Relaxed point defects in AgAsSe (Pnma)

Each is one defect in a periodic cell, named by the atoms that it adds and removes. Nearby atoms may have rearranged, and its site needn't be the most stable one. Unless it was free, the lattice is the bulk crystal's, which may come from another functional.

One Ag vacancy (Ag15As16Se16), relaxed in r2SCAN+rVV10:
47
Lattice="0 7.888 -6.188 0 -15.7761 0 -12.3345 0 0" pbc="T T T"
Ag -10.256 -3.06 -5.724
Ag -10.315 0.986 -5.707
Ag -10.256 5.032 -5.724
As -6.084 -6.902 -5.433
As -6.034 -2.954 -5.386
As -6.01 0.986 -5.354
As -6.034 4.926 -5.386
Se -1.88 -2.963 -4.968
Se -1.931 0.986 -4.953
Se -1.88 4.935 -4.968
Se -8.346 -6.902 -4.76
Se -1.909 -6.902 -4.843
Se -8.112 0.986 -4.255
Se -8.089 -3.054 -4.207
Se -8.089 5.026 -4.207
As -12.044 -6.902 -3.933
As -12.105 -2.968 -3.881
As -12.15 0.986 -3.881
As -12.105 4.94 -3.881
Ag -4.145 -10.811 -3.63
Ag -4.288 -6.902 -3.598
Ag -4.145 -2.993 -3.63
Ag -4.161 0.986 -3.553
Ag -8.128 -8.475 -2.69
Ag -8.128 -5.329 -2.69
Ag -8.303 -1.036 -2.535
Ag -8.303 3.008 -2.535
As -0.112 -12.825 -2.263
As -0.088 -8.845 -2.31
As -0.088 -4.959 -2.31
As -0.112 -0.979 -2.263
Se -4.186 -12.78 -1.866
Se -4.186 -1.024 -1.866
Se -4.22 -8.869 -1.84
Se -4.22 -4.935 -1.84
Se -10.31 -8.918 -1.213
Se -10.31 -4.886 -1.213
Se -10.437 -13.048 -1.071
Se -10.437 -0.756 -1.071
As -6.321 -12.809 -0.833
As -6.353 -8.837 -0.793
As -6.353 -4.967 -0.793
As -6.321 -0.995 -0.833
Ag -1.963 -12.897 -0.463
Ag -1.931 -8.866 -0.516
Ag -1.931 -4.938 -0.516
Ag -1.963 -0.907 -0.463

One interstitial H atom (Ag16As16HSe16, charge +1), loosely relaxed in r2SCAN+rVV10:
49
Lattice="0 7.888 -6.188 0 -7.888 -6.188 -12.3345 0 0" pbc="T T T"
Se -2.014 0.995 -11.176
Se -8.177 1.155 -10.631
H -8.082 -0.269 -10.091
As -12.244 0.99 -10.112
Ag -4.247 -2.988 -9.815
Ag -4.257 0.956 -9.824
Ag -8.11 3.095 -8.711
As -0.12 -4.93 -8.482
Ag -8.171 -1.733 -8.457
As -0.15 -0.974 -8.489
As -0.147 2.959 -8.509
Se -4.139 -4.953 -8.085
Se -4.192 -1.009 -8.079
Se -4.146 2.903 -8.05
Se -10.313 -4.908 -7.473
Se -10.369 2.926 -7.45
Se -10.381 -0.913 -7.404
As -6.255 -4.876 -7.05
As -6.267 -1.027 -6.957
As -6.263 2.957 -7.011
Ag -1.916 -4.902 -6.703
Ag -1.957 -0.934 -6.724
Ag -1.905 3.001 -6.698
Ag -1.898 6.919 -6.72
Ag -10.511 -6.892 -5.752
Ag -10.59 4.917 -5.784
Ag -10.444 -2.944 -5.729
Ag -10.352 1.034 -5.616
As -5.973 -6.898 -5.499
As -5.981 -2.968 -5.357
As -6.045 1.001 -5.377
As -6.011 4.953 -5.435
Se -1.979 -2.925 -4.989
Se -1.988 1.016 -4.98
Se -2.001 4.96 -4.963
Se -8.226 5.007 -4.548
Se -8.157 -2.988 -4.405
Se -8.13 1.046 -4.271
As -12.206 -2.951 -3.927
As -12.216 1.001 -3.921
As -12.231 4.936 -3.894
Ag -4.177 -3.025 -3.582
Ag -4.225 0.957 -3.639
Ag -8.065 3.16 -2.664
Ag -8.102 -1.024 -2.649
As -0.123 -0.977 -2.323
Se -4.131 -0.996 -1.901
Se -10.337 -0.98 -1.281
As -6.264 -1.011 -0.902

One interstitial H atom (Ag16As16HSe16, charge -1), loosely relaxed in r2SCAN+rVV10:
49
Lattice="0 7.888 -6.188 0 -7.888 -6.188 -12.3345 0 0" pbc="T T T"
Se -1.917 0.958 -11.217
As -5.984 0.35 -11.124
Se -8.206 0.901 -10.404
H -6.049 -0.966 -10.32
As -12.158 1.005 -10.123
Ag -4.379 -2.986 -9.855
Ag -3.967 1.079 -9.641
Ag -8.115 3.035 -8.914
Ag -7.825 -4.337 -8.721
Ag -8.273 -1.184 -8.7
As -0.121 -4.941 -8.473
As -0.144 -0.97 -8.461
As -0.13 2.942 -8.494
Se -4.179 3.136 -8.096
Se -4.234 -4.839 -8.028
Se -4.221 -1.009 -8.031
Se -10.223 -4.979 -7.654
Se -10.334 2.885 -7.473
Se -10.45 -1.08 -7.259
As -6.335 2.887 -7.115
As -6.366 -0.969 -6.995
As -6.277 6.833 -7.011
As -6.318 -4.879 -6.823
Ag -1.987 -4.934 -6.754
Ag -1.895 6.833 -6.752
Ag -1.974 -0.975 -6.699
Ag -1.949 2.993 -6.71
Ag -10.335 -6.809 -5.753
Ag -10.607 4.853 -5.79
Ag -10.364 -3.281 -5.691
Ag -10.275 0.986 -5.602
As -6.097 4.786 -5.542
As -6.039 -2.882 -5.434
As -6.048 1.017 -5.436
Se -1.973 -2.981 -4.975
Se -2.019 1.004 -4.975
Se -2.053 4.946 -4.927
Se -8.269 5.016 -4.605
Se -8.161 -2.818 -4.336
Se -8.075 1.255 -4.231
As -12.221 1.024 -3.951
As -12.184 -2.991 -3.938
As -12.258 4.933 -3.893
Ag -4.239 -2.743 -3.671
Ag -4.28 1.129 -3.619
Ag -8.084 -0.807 -2.612
As -0.1 -0.981 -2.348
Se -4.158 -0.848 -1.866
Se -10.347 -0.983 -1.25

One interstitial H atom (Ag16As16HSe16, atomic moments summing to 0.6 μB), relaxed in r2SCAN+rVV10:
49
Lattice="0 7.888 -6.188 0 -7.888 -6.188 -12.3345 0 0" pbc="T T T"
Se -1.927 0.957 -11.255
As -5.949 0.395 -11.216
Se -8.167 0.959 -10.509
H -5.945 -0.891 -10.352
As -12.182 1.019 -10.129
Ag -4.317 -2.839 -9.836
Ag -3.956 1.152 -9.677
Ag -8.106 2.991 -8.876
Ag -8.243 -0.989 -8.713
As -0.132 -4.913 -8.481
As -0.16 -0.959 -8.492
As -0.135 2.964 -8.492
Se -4.256 -4.801 -8.08
Se -4.173 -0.937 -8.023
Se -4.184 3.118 -8.044
Se -10.32 -4.946 -7.497
Se -10.337 2.938 -7.476
Se -10.439 -1.012 -7.337
As -6.337 2.856 -7.069
As -6.323 -4.807 -6.951
As -6.331 -0.952 -7.025
As -6.272 6.781 -7.016
Ag -2.002 -4.901 -6.754
Ag -1.929 -0.978 -6.678
Ag -1.928 2.942 -6.696
Ag -1.911 6.792 -6.738
Ag -10.375 -6.9 -5.736
Ag -10.398 -3.072 -5.679
Ag -10.383 1.022 -5.662
Ag -10.464 4.882 -5.724
As -6.077 4.766 -5.489
As -6.052 -2.888 -5.436
As -6.048 0.971 -5.406
Se -1.995 -2.969 -4.964
Se -2.021 0.989 -4.939
Se -2.02 4.908 -4.934
Se -8.189 5.01 -4.428
Se -8.164 -2.876 -4.344
Se -8.145 1.088 -4.307
As -12.21 -2.964 -3.924
As -12.225 1.017 -3.92
As -12.225 4.949 -3.907
Ag -4.258 -2.818 -3.659
Ag -4.28 1.082 -3.58
Ag -8.083 -0.905 -2.599
Ag -8.028 3.16 -2.614
As -0.108 -0.982 -2.316
Se -4.152 -0.902 -1.87
Se -10.335 -1.005 -1.255
